Relaxed point defects in KCs11Mg2Ge16 (P21)

Each is one defect in a periodic cell, named by the atoms that it adds and removes. Nearby atoms may have rearranged, and its site needn't be the most stable one. Unless it was free, the lattice is the bulk crystal's, which may come from another functional.

Cs in place of one Ge atom (Cs23Ge31K2Mg4, charge -1), relaxed in r2SCAN:
60
Lattice="0.0336 0 13.5712 13.5947 0 0.01 0 13.7101 0" pbc="T T T"
Cs 9.16 6.233 0.045
Ge 12.653 7.29 0.746
Ge 11.271 9.401 0.709
Ge 7.931 0.701 0.837
K 12.969 3.605 0.909
Cs 7.531 10.276 0.941
Cs 1.094 13.09 0.861
Ge 9.512 2.648 0.988
Ge 13.358 9.453 2.127
Ge 7.452 2.735 2.443
Cs 3.577 9.181 2.621
Cs 3.621 2.596 2.71
Ge 11.206 8.055 2.833
Ge 9.484 1.102 2.958
Mg 6.893 0.119 3.312
Mg 0.065 6.891 3.299
Ge 4.305 12.753 3.6
Ge 2.58 5.906 3.907
Cs 10.367 11.417 3.965
Cs 10.283 4.604 4.142
Ge 0.495 4.292 4.248
Ge 6.395 11.255 4.249
Cs 0.648 10.28 5.722
Ge 4.31 11.282 5.654
Cs 6.07 3.527 5.82
Ge 5.75 13.336 5.768
Ge 2.403 4.369 5.884
Ge 0.878 6.36 5.891
Cs 9.2 0.729 6.833
Cs 2.398 0.752 6.818
Cs 4.298 7.563 6.838
Cs 11.21 7.597 6.914
Ge 7.776 6.451 7.648
Ge 11.061 11.202 7.597
Cs 7.429 10.374 7.675
Ge 12.679 13.165 7.688
Ge 9.255 4.415 7.757
Cs 12.959 3.381 7.982
Ge 7.188 4.359 9.187
Ge 13.029 11.067 9.215
Cs 3.361 11.432 9.362
Ge 11.017 12.711 9.632
Cs 3.158 4.315 9.724
Ge 9.264 5.9 9.778
Mg 6.698 6.906 10.171
Mg 0.04 13.573 10.444
Ge 4.14 7.892 10.634
Cs 10.066 9.337 10.763
Ge 2.501 0.884 10.861
Cs 10.301 2.479 10.903
Ge 6.194 9.51 11.085
Ge 0.359 2.383 11.502
K 0.675 9.505 12.045
Cs 6.083 3.458 12.573
Ge 4.187 9.454 12.601
Ge 5.74 7.468 12.716
Ge 2.468 2.324 12.918
Cs 4.872 13.101 13.057
Cs 10.997 12.984 13.299
Cs 2.454 5.966 13.565

Cs in place of one Ge atom (Cs23Ge31K2Mg4, charge +2, atomic moments summing to 0.3 μB), relaxed in r2SCAN:
60
Lattice="0.0336 0 13.5712 13.5947 0 0.01 0 13.7101 0" pbc="T T T"
Cs 9.171 6.225 0.033
Cs 2.53 6.203 0.072
Ge 12.699 7.349 0.711
Ge 11.252 9.404 0.741
Ge 8.03 0.55 0.78
Cs 7.552 10.303 0.841
K 12.846 3.901 0.929
Ge 9.585 2.533 0.954
Ge 13.293 9.46 2.224
Ge 7.538 2.592 2.409
Cs 3.705 2.618 2.647
Cs 3.501 9.295 2.59
Ge 11.169 7.944 2.782
Ge 9.551 0.961 2.922
Mg 6.914 0.038 3.282
Mg 0.036 6.876 3.301
Ge 4.274 12.844 3.723
Cs 13.324 0.507 3.793
Ge 2.521 5.835 3.853
Cs 10.095 11.132 4
Cs 10.132 4.622 4.116
Ge 0.437 4.219 4.223
Ge 6.32 11.205 4.189
Cs 6.152 3.491 5.746
Ge 4.328 11.284 5.701
Ge 2.419 4.252 5.797
Cs 0.799 10.054 5.76
Ge 5.876 13.263 5.8
Ge 0.879 6.231 5.886
Cs 4.429 7.539 6.636
Cs 9.213 0.732 6.749
Cs 2.678 0.75 6.893
Cs 11.215 7.533 6.867
Ge 12.781 13.152 7.469
Ge 7.832 6.398 7.63
Ge 11.214 11.188 7.585
Cs 7.49 10.361 7.661
Ge 9.266 4.338 7.752
Cs 12.937 3.462 7.994
Ge 13.189 11.094 9.137
Ge 7.181 4.333 9.163
Cs 3.513 11.367 9.363
Cs 3.359 4.513 9.491
Ge 11.117 12.752 9.519
Ge 9.295 5.811 9.784
Mg 0.052 13.622 9.993
Mg 6.762 6.914 10.126
Ge 4.205 7.923 10.555
Ge 2.365 1.069 10.696
Cs 10.155 9.299 10.755
Cs 9.858 2.233 10.859
Ge 6.277 9.505 11.045
Ge 0.271 1.849 11.939
K 0.72 9.67 12.231
Ge 4.254 9.469 12.54
Cs 6.185 3.536 12.641
Ge 2.365 2.589 12.739
Ge 5.778 7.467 12.655
Cs 11.418 13.001 13.419
Cs 4.51 13.104 13.411

Cs in place of one Ge atom (Cs23Ge31K2Mg4, charge -2, atomic moments summing to 0.2 μB), relaxed in r2SCAN:
60
Lattice="0.0336 0 13.5712 13.5947 0 0.01 0 13.7101 0" pbc="T T T"
Cs 9.082 6.151 0.091
K 12.935 3.716 0.829
Ge 12.571 7.272 0.782
Ge 11.127 9.331 0.832
Ge 7.819 0.664 0.85
Ge 9.487 2.548 0.969
Cs 7.444 10.253 1.01
Cs 0.847 13.544 1.245
Ge 13.213 9.434 2.233
Ge 7.459 2.708 2.464
Cs 3.429 9.307 2.619
Cs 3.696 2.669 2.669
Ge 9.448 1.002 2.932
Ge 11.103 7.909 2.898
Mg 0.038 6.886 3.323
Mg 6.868 0.088 3.359
Ge 4.297 12.789 3.704
Ge 2.599 5.956 3.859
Cs 10.336 11.341 4.037
Cs 10.361 4.444 4.141
Ge 0.549 4.294 4.221
Ge 6.374 11.228 4.329
Ge 4.295 11.302 5.74
Cs 6.112 3.464 5.847
Ge 2.478 4.393 5.825
Cs 0.649 10.327 5.769
Ge 0.945 6.379 5.887
Ge 5.8 13.311 5.86
Cs 2.402 0.764 6.828
Cs 4.391 7.581 6.75
Cs 9.266 0.68 6.854
Cs 11.257 7.576 6.897
Ge 7.82 6.414 7.634
Ge 9.309 4.385 7.733
Ge 11.108 11.183 7.671
Cs 7.459 10.371 7.763
Ge 12.703 13.167 7.795
Cs 13.02 3.382 7.951
Ge 7.256 4.329 9.186
Ge 13.059 11.078 9.321
Cs 3.327 11.44 9.447
Cs 3.201 4.425 9.649
Ge 11.034 12.687 9.717
Ge 9.331 5.872 9.753
Mg 6.765 6.878 10.161
Ge 4.229 7.914 10.56
Mg 0.085 13.586 10.633
Ge 2.546 1.026 10.795
Cs 10.167 9.259 10.818
Cs 10.343 2.452 10.904
Ge 6.286 9.476 11.145
Ge 0.403 2.507 11.439
K 0.628 9.788 12.327
Cs 6.07 3.37 12.512
Ge 4.221 9.385 12.591
Ge 5.753 7.383 12.684
Ge 2.493 2.44 12.864
Cs 4.681 13.057 13.153
Cs 10.897 12.858 13.338
Cs 2.376 6.055 13.467

K in place of one Mg atom (Cs22Ge32K3Mg3, charge -1), relaxed in r2SCAN:
60
Lattice="0.0336 0 13.5712 13.5947 0 0.01 0 13.7101 0" pbc="T T T"
Cs 2.283 6.235 0.008
Cs 11.27 12.987 0.074
Cs 8.813 6.219 0.357
Ge 7.883 0.5 0.8
Ge 12.452 7.226 0.82
Ge 9.389 2.513 0.901
K 12.91 3.474 0.937
Ge 11.103 9.347 0.896
Cs 7.471 10.43 0.985
Ge 7.303 2.586 2.311
Ge 13.207 9.337 2.285
Cs 3.407 2.373 2.653
Cs 3.537 9.225 2.765
Ge 9.372 1.037 2.934
Ge 11.067 7.928 2.961
Mg 0.011 6.816 3.32
Mg 6.866 0.022 3.387
Ge 2.596 5.819 3.773
Ge 4.364 12.679 3.833
Cs 10.194 4.48 3.996
Cs 10.334 11.33 4.122
Ge 0.496 4.271 4.277
Ge 6.472 11.184 4.486
Cs 6.154 3.345 5.74
Ge 2.52 4.315 5.776
Cs 0.757 10.2 5.806
Ge 1.056 6.351 5.856
Ge 4.388 11.231 5.888
Ge 5.832 13.282 5.963
Cs 4.682 7.493 6.538
Cs 2.41 0.703 6.728
Cs 11.242 7.468 6.737
Cs 9.251 0.55 6.855
Ge 9.533 4.025 7.442
Ge 8.025 6.051 7.397
Cs 12.998 3.406 7.794
Ge 11.223 11.068 7.802
Ge 12.68 13.117 7.751
Cs 7.485 10.549 8.101
Ge 7.535 4.046 8.988
Ge 13.218 11.061 9.337
Ge 9.605 5.577 9.428
Cs 3.045 4.778 9.519
Cs 3.329 11.439 9.504
Ge 11.084 12.559 9.811
K 6.829 6.922 10.234
Mg 13.597 13.693 10.279
Ge 2.468 1.204 10.623
Cs 10.585 8.859 10.847
Cs 10.193 2.307 10.85
Ge 3.955 8.142 10.896
Ge 0.322 2.603 11.274
Ge 5.921 9.778 11.396
Cs 6.138 3.19 12.316
K 0.604 10.229 12.622
Ge 2.406 2.623 12.688
Ge 1.038 0.514 12.766
Ge 3.862 9.716 12.869
Ge 5.479 7.775 12.997
Cs 4.469 13.138 13.461

K in place of one Ge atom (Cs22Ge31K3Mg4, charge +1, atomic moments summing to 0.7 μB), relaxed in r2SCAN:
60
Lattice="0.0336 0 13.5712 13.5947 0 0.01 0 13.7101 0" pbc="T T T"
Cs 2.44 6.029 0.071
Cs 9.202 6.382 0.174
Ge 8.122 0.757 0.776
Ge 12.682 7.255 0.803
Ge 11.449 9.461 0.797
Cs 7.688 10.524 0.934
Ge 9.59 2.777 0.989
K 12.955 3.55 1.028
K 1.896 11.993 1.327
Ge 13.575 9.33 2.173
Ge 7.52 2.765 2.42
Cs 3.687 2.547 2.642
Cs 4.147 8.835 2.794
Ge 9.592 1.198 2.94
Ge 11.341 8.116 2.923
Mg 6.991 0.191 3.253
Mg 0.13 6.796 3.35
Ge 4.482 12.644 3.373
Ge 2.611 5.787 4.022
Cs 10.54 11.523 3.964
Cs 10.286 4.666 4.191
Ge 0.516 4.179 4.288
Ge 6.565 11.381 4.348
Ge 4.341 11.318 5.537
Ge 5.587 13.503 5.626
Cs 6.079 3.707 5.732
Cs 1.94 0.584 5.811
Cs 0.701 10.034 5.768
Ge 2.383 4.237 5.977
Ge 0.849 6.222 5.957
Cs 9.065 0.771 6.748
Cs 11.155 7.55 7
Cs 4.174 7.575 7.015
Ge 12.559 13.125 7.505
Ge 10.997 11.161 7.6
Cs 7.358 10.437 7.739
Ge 7.671 6.565 7.773
Cs 12.759 3.392 7.893
Ge 9.093 4.49 7.851
Ge 12.96 11.065 9.153
Ge 7.003 4.466 9.251
Cs 3.261 11.537 9.348
Ge 10.925 12.724 9.562
Cs 3.176 4.217 9.667
Ge 9.121 5.92 9.916
Mg 13.469 13.64 10.037
Mg 6.608 7.044 10.288
Ge 4.048 7.999 10.8
Cs 9.946 2.384 10.895
Cs 9.997 9.4 10.884
Ge 6.081 9.672 11.152
Ge 0.294 2.257 11.386
Ge 1.616 0.066 12.035
K 0.634 9.612 12.068
Ge 4.113 9.622 12.733
Cs 6.171 3.805 12.785
Ge 5.723 7.681 12.848
Ge 2.281 2.294 12.874
Cs 5.078 13.272 12.87
Cs 11.586 13.239 13.441

K in place of one Ge atom (Cs22Ge31K3Mg4, charge +3), relaxed in r2SCAN:
60
Lattice="0.0336 0 13.5712 13.5947 0 0.01 0 13.7101 0" pbc="T T T"
Cs 9.182 6.362 0.128
Cs 2.501 6.138 0.21
Ge 7.98 0.766 0.737
Ge 12.66 7.214 0.843
Ge 11.453 9.434 0.803
Ge 9.492 2.756 0.931
Cs 7.669 10.341 0.946
K 12.751 3.661 1.294
K 1.438 12.243 1.974
Ge 13.598 9.283 2.161
Ge 7.455 2.744 2.409
Cs 4.003 8.932 2.712
Cs 3.678 2.58 2.758
Ge 9.535 1.164 2.868
Ge 11.341 8.129 2.948
Mg 6.964 0.14 3.227
Mg 0.099 6.801 3.419
Ge 4.409 12.705 3.419
Ge 2.6 5.808 4.004
Cs 10.429 11.473 4.023
Cs 10.08 4.771 4.158
Ge 6.47 11.305 4.253
Ge 0.498 4.211 4.364
Ge 4.31 11.316 5.543
Ge 5.673 13.427 5.637
Cs 6.118 3.644 5.759
Cs 0.722 10.01 5.816
Ge 2.44 4.256 5.958
Ge 0.944 6.265 6.008
Cs 2.257 0.659 6.392
Cs 9.13 0.813 6.676
Cs 4.388 7.631 6.78
Cs 11.228 7.542 7.024
Ge 12.634 13.114 7.508
Ge 7.774 6.541 7.722
Cs 7.409 10.462 7.69
Ge 11.072 11.167 7.668
Cs 12.773 3.426 7.797
Ge 9.166 4.454 7.821
Ge 7.07 4.456 9.204
Ge 13.043 11.091 9.228
Cs 3.337 11.338 9.247
Cs 3.339 4.588 9.483
Ge 10.927 12.739 9.574
Ge 9.196 5.885 9.885
Mg 13.424 13.625 10.019
Mg 6.68 7.033 10.215
Ge 4.098 7.961 10.695
Ge 2.221 1.061 10.8
Cs 9.712 2.302 10.853
Cs 10.023 9.347 10.869
Ge 6.12 9.632 11.115
Ge 0.162 1.706 12.089
K 0.642 9.334 12.076
Ge 4.11 9.558 12.643
Cs 6.161 3.767 12.72
Ge 2.347 2.417 12.783
Ge 5.72 7.617 12.769
Cs 4.998 13.095 13.02
Cs 11.158 13.032 13.427

K in place of one Ge atom (Cs22Ge31K3Mg4, charge -1), relaxed in r2SCAN:
60
Lattice="0.0336 0 13.5712 13.5947 0 0.01 0 13.7101 0" pbc="T T T"
Cs 9.203 6.2 0.019
Cs 2.427 5.947 0.08
K 1.111 13.137 0.538
Ge 11.264 9.405 0.697
Ge 12.657 7.303 0.771
Ge 7.974 0.659 0.875
Ge 9.509 2.644 0.995
K 12.979 3.511 0.996
Cs 7.546 10.17 1.032
Ge 13.354 9.5 2.111
Ge 7.44 2.722 2.437
Cs 3.539 9.252 2.682
Cs 3.57 2.582 2.783
Ge 11.205 8.101 2.843
Ge 9.493 1.138 2.996
Mg 0.071 6.938 3.327
Mg 6.899 0.128 3.354
Ge 4.313 12.774 3.67
Ge 2.592 5.944 3.957
Cs 10.371 11.454 3.984
Cs 10.284 4.631 4.122
Ge 0.487 4.361 4.318
Ge 6.41 11.275 4.314
Cs 0.656 10.36 5.687
Ge 4.33 11.314 5.727
Cs 6.072 3.6 5.794
Ge 5.773 13.367 5.83
Ge 0.892 6.454 5.928
Ge 2.391 4.439 5.957
Cs 9.199 0.761 6.839
Cs 2.405 0.771 6.881
Cs 4.293 7.598 6.915
Cs 11.198 7.614 6.898
Ge 11.058 11.2 7.61
Ge 9.253 4.427 7.736
Ge 7.77 6.459 7.677
Cs 7.428 10.399 7.742
Ge 12.65 13.173 7.683
Cs 12.927 3.467 7.978
Ge 7.207 4.338 9.194
Ge 13.021 11.059 9.213
Cs 3.36 11.376 9.437
Ge 10.987 12.697 9.645
Cs 3.156 4.185 9.823
Ge 9.284 5.883 9.775
Mg 6.704 6.86 10.204
Mg 13.578 13.585 10.362
Ge 4.145 7.824 10.702
Cs 10.06 9.319 10.775
Cs 10.259 2.449 10.896
Ge 2.437 0.73 11.003
Ge 6.205 9.444 11.139
Ge 0.32 2.327 11.475
K 0.689 9.5 12.08
Cs 6.068 3.409 12.6
Ge 4.211 9.38 12.672
Ge 5.766 7.391 12.761
Ge 2.34 2.263 13.034
Cs 4.908 13.037 13.172
Cs 11.114 13.035 13.356

K in place of one Ge atom (Cs22Ge31K3Mg4, charge -3), relaxed in r2SCAN:
60
Lattice="0.0336 0 13.5712 13.5947 0 0.01 0 13.7101 0" pbc="T T T"
Cs 9.061 6.099 0.051
K 1.024 13.585 0.724
Ge 12.506 7.18 0.767
Ge 11.058 9.243 0.817
Ge 7.776 0.638 0.874
K 12.978 3.552 0.867
Ge 9.43 2.533 0.966
Cs 7.393 10.203 1.071
Ge 13.138 9.379 2.196
Ge 7.395 2.703 2.459
Cs 3.315 9.428 2.58
Cs 3.589 2.584 2.682
Ge 9.401 1.02 2.946
Ge 11.018 7.801 2.867
Mg 13.594 6.895 3.324
Mg 6.849 0.077 3.392
Ge 2.586 5.988 3.816
Ge 4.332 12.775 3.756
Cs 10.409 11.363 3.959
Cs 10.352 4.408 4.126
Ge 0.536 4.345 4.264
Ge 6.433 11.213 4.4
Cs 0.644 10.443 5.653
Ge 2.503 4.46 5.814
Ge 4.329 11.288 5.779
Cs 6.101 3.429 5.863
Ge 0.983 6.458 5.873
Ge 5.849 13.281 5.935
Cs 4.437 7.61 6.7
Cs 2.386 0.775 6.766
Cs 11.245 7.585 6.825
Cs 9.283 0.66 6.85
Ge 7.828 6.385 7.622
Ge 11.122 11.177 7.619
Ge 9.329 4.366 7.716
Cs 7.499 10.342 7.794
Ge 12.697 13.175 7.813
Cs 13.04 3.414 7.918
Ge 7.298 4.31 9.202
Ge 13.062 11.057 9.291
Cs 3.29 11.424 9.435
Cs 3.235 4.489 9.607
Ge 9.367 5.872 9.722
Ge 11.033 12.634 9.713
Mg 6.787 6.868 10.152
Ge 4.256 7.935 10.529
Mg 0.102 13.582 10.638
Ge 2.563 1.079 10.694
Cs 10.172 9.242 10.81
Cs 10.37 2.421 10.897
Ge 6.314 9.47 11.161
Ge 0.438 2.554 11.347
K 0.579 9.831 12.384
Cs 6.056 3.386 12.523
Ge 4.224 9.38 12.578
Ge 5.745 7.361 12.658
Ge 2.523 2.497 12.781
Cs 4.723 13.072 12.997
Cs 10.87 12.807 13.4
Cs 2.351 6.08 13.467

K in place of one Ge atom (Cs22Ge31K3Mg4, charge +2, atomic moments summing to 0.3 μB), relaxed in r2SCAN:
60
Lattice="0.0336 0 13.5712 13.5947 0 0.01 0 13.7101 0" pbc="T T T"
Cs 9.185 6.363 0.139
Cs 2.497 6.123 0.177
Ge 7.963 0.766 0.743
Ge 12.677 7.254 0.831
Ge 11.427 9.448 0.79
Ge 9.494 2.745 0.95
Cs 7.618 10.446 0.894
K 12.848 3.6 1.217
K 1.488 12.357 1.689
Ge 13.571 9.354 2.156
Ge 7.451 2.751 2.418
Cs 3.969 8.946 2.714
Cs 3.647 2.569 2.763
Ge 9.511 1.146 2.879
Ge 11.339 8.144 2.937
Mg 6.933 0.146 3.232
Mg 0.107 6.828 3.398
Ge 4.378 12.692 3.448
Ge 2.587 5.817 4.007
Cs 10.422 11.47 4.015
Cs 10.165 4.713 4.172
Ge 6.469 11.31 4.255
Ge 0.49 4.216 4.363
Ge 4.324 11.305 5.568
Ge 5.671 13.425 5.649
Cs 6.108 3.641 5.772
Cs 0.716 10.069 5.778
Ge 2.422 4.281 5.974
Ge 0.902 6.275 5.998
Cs 2.268 0.675 6.479
Cs 9.127 0.781 6.706
Cs 4.323 7.595 6.861
Cs 11.222 7.543 7.029
Ge 12.616 13.093 7.514
Ge 7.768 6.522 7.733
Cs 7.388 10.441 7.69
Ge 11.035 11.163 7.662
Ge 9.177 4.443 7.837
Cs 12.85 3.36 7.892
Ge 7.079 4.438 9.227
Ge 13.013 11.043 9.201
Cs 3.338 11.375 9.264
Cs 3.285 4.472 9.593
Ge 10.969 12.739 9.591
Ge 9.196 5.888 9.894
Mg 13.522 13.568 10.03
Mg 6.666 7.013 10.231
Ge 2.262 1.042 10.641
Ge 4.088 7.956 10.716
Cs 9.805 2.319 10.877
Cs 9.996 9.365 10.866
Ge 6.117 9.626 11.096
Ge 0.267 1.603 12.135
K 0.643 9.398 12.066
Ge 4.124 9.582 12.642
Cs 6.118 3.749 12.731
Ge 2.386 2.39 12.817
Ge 5.725 7.636 12.785
Cs 4.887 13.21 12.95
Cs 11.173 13.045 13.417

K in place of one Ge atom (Cs22Ge31K3Mg4, charge -2, atomic moments summing to 0.2 μB), relaxed in r2SCAN:
60
Lattice="0.0336 0 13.5712 13.5947 0 0.01 0 13.7101 0" pbc="T T T"
Cs 9.085 6.114 0.056
K 1.024 13.579 0.594
Ge 12.539 7.225 0.77
Ge 11.089 9.282 0.8
Ge 7.851 0.627 0.863
K 12.967 3.617 0.896
Ge 9.479 2.54 0.981
Cs 7.43 10.167 1.047
Ge 13.167 9.406 2.196
Ge 7.423 2.687 2.443
Cs 3.355 9.374 2.595
Cs 3.612 2.597 2.705
Ge 11.059 7.868 2.872
Ge 9.432 1.026 2.964
Mg 0.014 6.895 3.315
Mg 6.865 0.074 3.369
Ge 4.316 12.782 3.728
Ge 2.58 5.965 3.832
Cs 10.341 11.343 3.995
Cs 10.324 4.454 4.132
Ge 0.519 4.338 4.272
Ge 6.389 11.211 4.352
Cs 0.645 10.403 5.677
Cs 6.105 3.459 5.834
Ge 2.481 4.44 5.83
Ge 4.309 11.298 5.76
Ge 0.964 6.44 5.88
Ge 5.831 13.293 5.89
Cs 4.411 7.596 6.719
Cs 9.263 0.691 6.846
Cs 2.407 0.779 6.808
Cs 11.242 7.587 6.847
Ge 7.823 6.407 7.627
Ge 11.119 11.192 7.636
Ge 9.308 4.377 7.723
Cs 7.473 10.378 7.773
Ge 12.694 13.186 7.776
Cs 13.011 3.45 7.94
Ge 7.263 4.32 9.183
Ge 13.063 11.073 9.283
Cs 3.316 11.413 9.436
Cs 3.222 4.405 9.632
Ge 9.338 5.864 9.741
Ge 11.026 12.666 9.702
Mg 6.764 6.869 10.146
Ge 4.228 7.904 10.545
Mg 0.056 13.619 10.512
Ge 2.538 0.99 10.79
Cs 10.158 9.251 10.799
Cs 10.338 2.436 10.903
Ge 6.284 9.463 11.143
Ge 0.408 2.504 11.402
K 0.607 9.752 12.317
Cs 6.075 3.378 12.528
Ge 4.216 9.368 12.581
Ge 5.74 7.36 12.664
Ge 2.518 2.47 12.823
Cs 4.78 13.042 13.077
Cs 10.966 12.86 13.396
Cs 2.363 6.059 13.474

Mg in place of one Cs atom (Cs21Ge32K2Mg5, charge +1), relaxed in r2SCAN:
60
Lattice="0.0336 0 13.5712 13.5947 0 0.01 0 13.7101 0" pbc="T T T"
Cs 4.307 13.167 0.01
Cs 9.093 6.261 0.222
Ge 12.933 7.069 0.293
Ge 11.824 9.344 0.588
Ge 7.815 0.661 0.814
K 13.101 3.556 0.833
Cs 7.478 10.573 0.869
Ge 9.408 2.606 0.958
Ge 0.394 9.078 1.834
Ge 7.402 2.664 2.493
Ge 11.797 7.781 2.552
Cs 3.387 2.337 2.691
Ge 9.435 0.999 2.89
Cs 4.224 8.781 3.019
Mg 0.514 6.629 3.187
Mg 6.89 0.08 3.409
Ge 4.458 12.518 3.765
Cs 10.507 11.308 3.895
Cs 10.424 4.369 4.096
Ge 2.814 5.647 4.133
Ge 0.584 4.147 4.33
Ge 6.677 11.23 4.502
Cs 0.849 10.214 5.447
Cs 6.035 3.601 5.82
Ge 0.929 6.242 5.922
Ge 4.549 11.131 5.851
Ge 5.825 13.29 5.929
Ge 2.364 4.186 6.099
Cs 2.369 0.582 6.637
Cs 11.149 7.43 6.737
Cs 9.181 0.72 6.764
Cs 4.175 7.556 7.153
Ge 11.219 11.042 7.514
Ge 12.557 13.17 7.475
Cs 12.754 3.324 7.823
Ge 9.016 4.508 7.941
Ge 7.643 6.613 7.97
Cs 7.559 10.43 8.073
Ge 13.285 11.111 8.948
Ge 6.905 4.416 9.313
Cs 3.454 11.453 9.401
Ge 11.065 12.474 9.57
Cs 2.893 4.569 9.773
Ge 9.04 5.824 10.081
Mg 13.515 13.649 10.07
Mg 6.483 6.841 10.498
Ge 2.391 1.054 10.581
Cs 10.9 8.853 10.657
Cs 9.877 2.249 10.868
Ge 3.582 7.93 11.009
Ge 0.189 2.405 11.24
Ge 5.752 9.294 11.361
K 0.74 10.682 12.235
Ge 0.935 0.317 12.665
Ge 2.269 2.445 12.667
Cs 5.86 3.515 12.784
Ge 5.198 7.311 13.045
Ge 3.959 9.581 13.011
Mg 2.095 7.595 13.431
Cs 11.196 13.075 13.498

Mg in place of one K atom (Cs22Ge32KMg5, charge +1), relaxed in r2SCAN:
60
Lattice="0.0336 0 13.5712 13.5947 0 0.01 0 13.7101 0" pbc="T T T"
Cs 9.193 6.187 0.119
Cs 11.311 13.193 0.323
Ge 12.518 7.575 0.6
Ge 11.119 9.618 0.933
Ge 7.855 0.559 0.951
Cs 7.491 10.282 0.993
Ge 9.403 2.54 1.103
Mg 0.425 3.037 1.056
Ge 13.22 9.507 2.318
Cs 3.5 9.131 2.525
Ge 7.366 2.592 2.574
Cs 3.807 2.275 2.687
Ge 11.1 7.999 2.837
Mg 13.544 6.794 2.962
Ge 9.392 1.017 3.095
Ge 2.424 5.717 3.532
Mg 6.893 13.643 3.465
Ge 0.481 3.87 3.71
Ge 4.37 12.507 3.696
Cs 10.341 4.453 4.065
Cs 10.33 11.366 4.203
Ge 6.43 11.053 4.446
Ge 2.337 4.095 5.429
Ge 0.533 5.863 5.397
Cs 0.645 10.071 5.837
Ge 4.283 11.071 5.759
Cs 6.106 3.335 5.887
Ge 5.685 13.152 5.92
Cs 2.033 0.463 6.013
Cs 4.378 7.408 6.508
Cs 11.022 7.573 6.731
Cs 9.145 0.654 6.979
Ge 7.721 6.303 7.644
Ge 9.272 4.328 7.762
Cs 7.529 10.276 7.821
Ge 11.275 11.262 7.932
Ge 12.672 13.351 7.903
Cs 12.914 3.428 7.99
Ge 7.258 4.274 9.274
Cs 3.483 4.451 9.441
Ge 13.283 11.269 9.441
Cs 3.496 11.569 9.403
Ge 9.311 5.876 9.745
Ge 11.085 12.732 9.955
Mg 6.787 6.913 10.174
Ge 4.266 7.985 10.428
Mg 13.514 0.109 10.508
Ge 2.295 1.293 10.989
Cs 10.319 9.232 10.951
Cs 10.046 2.427 11.074
Ge 6.311 9.511 11.149
Ge 0.237 2.745 11.769
Ge 4.169 9.444 12.469
Ge 5.662 7.427 12.651
K 0.666 10.429 12.677
Cs 6.23 3.609 12.794
Ge 2.589 2.759 12.911
Cs 2.171 6.382 13.14
Ge 1.117 0.622 13.207
Cs 4.598 12.991 13.463

Mg in place of one Ge atom (Cs22Ge31K2Mg5, charge +2), relaxed in r2SCAN:
60
Lattice="0.0336 0 13.5712 13.5947 0 0.01 0 13.7101 0" pbc="T T T"
Cs 2.359 5.952 0.006
Cs 9.285 6.28 0.037
Cs 11.642 13.146 0.068
Ge 8.145 0.637 0.803
Ge 12.706 7.338 0.822
Ge 11.351 9.462 0.779
Ge 9.541 2.709 0.976
Cs 7.655 10.171 0.985
K 12.86 3.341 1.448
Mg 1.957 12.953 1.796
Ge 13.459 9.501 2.183
Ge 7.465 2.697 2.383
Cs 3.641 9.072 2.584
Cs 3.758 2.718 2.807
Ge 11.271 8.165 2.92
Ge 9.556 1.211 2.988
Mg 6.955 0.131 3.218
Mg 0.065 6.903 3.375
Ge 4.282 12.732 3.359
Ge 2.538 5.875 3.948
Cs 10.575 11.581 3.983
Cs 10.124 4.768 4.143
Ge 6.317 11.324 4.193
Ge 0.443 4.312 4.436
Ge 4.193 11.372 5.52
Ge 5.506 13.507 5.554
Cs 6.135 3.664 5.732
Cs 0.656 10.19 5.734
Cs 1.908 0.725 5.972
Ge 2.432 4.392 5.964
Ge 0.929 6.405 5.983
Cs 4.363 7.648 6.738
Cs 9.053 0.78 6.768
Cs 11.195 7.597 6.943
Cs 7.378 10.397 7.625
Ge 12.513 13.198 7.554
Ge 7.78 6.445 7.675
Ge 11.026 11.198 7.693
Ge 9.229 4.394 7.77
Cs 12.856 3.572 8.016
Ge 7.16 4.348 9.191
Ge 13.025 11.122 9.208
Cs 3.31 11.353 9.256
Cs 3.384 4.37 9.497
Ge 10.932 12.718 9.671
Ge 9.252 5.85 9.813
Mg 13.445 13.68 10.016
Mg 6.705 6.922 10.169
Ge 4.121 7.85 10.591
Cs 9.909 2.302 10.917
Cs 10.05 9.337 10.867
Ge 6.152 9.498 11.073
Ge 2.197 0.793 11.162
Ge 0.221 2.03 11.814
K 0.68 9.782 12.298
Ge 4.123 9.408 12.559
Cs 6.201 3.595 12.697
Ge 5.704 7.449 12.703
Cs 5.133 12.951 12.98
Ge 1.976 1.445 13.566

Mg in place of one Ge atom (Cs22Ge31K2Mg5, charge +1, atomic moments summing to 0.3 μB), relaxed in r2SCAN:
60
Lattice="0.0336 0 13.5712 13.5947 0 0.01 0 13.7101 0" pbc="T T T"
Cs 9.257 6.278 0.044
Cs 11.667 13.203 0.062
Ge 8.131 0.655 0.794
Ge 12.675 7.343 0.822
Ge 11.318 9.469 0.799
Ge 9.542 2.717 0.988
Cs 7.622 10.198 0.98
K 12.893 3.393 1.344
Mg 1.888 13.076 1.711
Ge 13.41 9.494 2.217
Ge 7.453 2.713 2.375
Cs 3.593 9.101 2.589
Cs 3.721 2.703 2.789
Ge 11.228 8.132 2.922
Ge 9.526 1.206 2.99
Mg 6.927 0.142 3.212
Mg 0.052 6.896 3.367
Ge 4.297 12.726 3.353
Ge 2.537 5.871 3.955
Cs 10.544 11.573 3.991
Cs 10.167 4.726 4.159
Ge 6.354 11.334 4.215
Ge 0.436 4.305 4.428
Ge 4.199 11.368 5.504
Ge 5.526 13.498 5.571
Cs 6.121 3.638 5.739
Cs 0.647 10.212 5.738
Cs 1.889 0.7 5.918
Ge 2.414 4.388 5.975
Ge 0.91 6.401 5.974
Cs 9.071 0.755 6.79
Cs 4.331 7.601 6.806
Cs 11.199 7.601 6.955
Cs 7.36 10.382 7.631
Ge 12.542 13.206 7.604
Ge 7.787 6.426 7.675
Ge 11.017 11.215 7.722
Ge 9.253 4.383 7.77
Cs 12.9 3.555 8.103
Ge 7.181 4.325 9.189
Ge 13.038 11.12 9.209
Cs 3.293 11.356 9.264
Cs 3.335 4.174 9.587
Ge 10.976 12.746 9.705
Ge 9.264 5.846 9.809
Mg 13.531 13.682 10.1
Mg 6.704 6.879 10.177
Ge 4.123 7.795 10.607
Cs 10.021 2.339 10.943
Cs 10.064 9.342 10.868
Ge 2.313 0.715 11.094
Ge 6.153 9.452 11.071
Ge 0.296 2.224 11.714
K 0.701 9.936 12.367
Ge 4.128 9.37 12.562
Cs 6.166 3.535 12.666
Ge 5.711 7.414 12.717
Cs 5.105 12.948 12.946
Ge 1.968 1.552 13.415
Cs 2.335 5.934 13.512
